Relaxed surfaces of BaPb3Bi (R3m)

Miller indices refer to the conventional cell with roughly a = 4.8 Å, c = 29.2 Å. A slab's termination, or an adsorbate's site, needn't be the most stable one. Unless it was free, the lattice is the bulk crystal's, which may come from another functional.

A (0001) slab (1 Ba, 1 Bi and 3 Pb atoms), relaxed in RPBE with the first atom held:
5
Lattice="4.8029 0 0 -2.4015 4.1594 0 0 0 23.1126" pbc="T T F"
Ba 0 2.773 11.512
Pb 0 0 7.813
Pb 2.401 1.386 9.173
Bi 0 0 13.81
Pb 2.401 1.386 15.354

A (0001) slab with H added as an adsorbate (3 Ba, 3 Bi, 1 H and 9 Pb atoms), relaxed in RPBE with the first 9 atoms held:
16
Lattice="0 8.3189 0 -7.2044 4.1594 0 0 0 23.1126" pbc="T T F"
Pb -2.401 1.386 6.509
Pb -4.803 5.546 6.509
Pb 0 5.546 6.509
Bi 0 0 8.052
Bi -2.401 4.159 8.052
Bi -4.803 8.319 8.052
Ba -4.803 2.773 10.351
Ba 0 2.773 10.351
Ba -2.401 6.932 10.351
Pb -7.196 9.681 12.596
Pb -2.41 9.681 12.596
Pb -4.803 5.481 12.76
Pb -2.325 4.08 14.018
Pb -0.077 8.239 14.018
H -4.803 6.746 14.259
Pb -4.803 8.811 14.364

A (0001) slab with H added as an adsorbate (3 Ba, 3 Bi, 1 H and 9 Pb atoms), relaxed in RPBE with the first 9 atoms held:
16
Lattice="0 8.3189 0 -7.2044 4.1594 0 0 0 23.1126" pbc="T T F"
Pb -2.401 1.386 6.509
Pb -4.803 5.546 6.509
Pb 0 5.546 6.509
Bi 0 0 8.052
Bi -2.401 4.159 8.052
Bi -4.803 8.319 8.052
Ba -4.803 2.773 10.351
Ba 0 2.773 10.351
Ba -2.401 6.932 10.351
Pb -2.539 1.465 12.659
Pb -0.001 5.388 12.659
Pb -4.666 5.625 12.659
Pb 0 0 13.551
Pb -2.402 4.159 14.17
Pb -4.804 8.319 14.17
H -7.201 4.162 15.378

A (0001) slab with H added as an adsorbate (3 Ba, 3 Bi, 1 H and 9 Pb atoms), relaxed in RPBE with the first 9 atoms held:
16
Lattice="0 8.3189 0 -7.2044 4.1594 0 0 0 23.1126" pbc="T T F"
Pb -2.401 1.386 6.509
Pb -4.803 5.546 6.509
Pb 0 5.546 6.509
Bi 0 0 8.052
Bi -2.401 4.159 8.052
Bi -4.803 8.319 8.052
Ba -4.803 2.773 10.351
Ba 0 2.773 10.351
Ba -2.401 6.932 10.351
H -2.406 1.39 10.993
Pb -4.807 5.56 12.576
Pb -7.203 9.718 12.58
Pb -2.402 1.399 13.047
Pb -7.046 4.086 14.076
Pb -2.405 4.356 14.078
Pb -4.961 8.245 14.073

A (0001) slab (3 Ba, 3 Bi and 9 Pb atoms), relaxed in RPBE with the first 9 atoms held:
15
Lattice="0 8.3189 0 -7.2044 4.1594 0 0 0 23.1126" pbc="T T F"
Pb -2.401 1.386 6.509
Pb -4.803 5.546 6.509
Pb 0 5.546 6.509
Bi 0 0 8.052
Bi -2.401 4.159 8.052
Bi -4.803 8.319 8.052
Ba -4.803 2.773 10.351
Ba 0 2.773 10.351
Ba -2.401 6.932 10.351
Pb -4.803 5.553 12.679
Pb -7.199 9.703 12.679
Pb -2.408 9.704 12.679
Pb 0.001 0 13.999
Pb -2.401 4.163 14.004
Pb -4.804 8.319 14.035
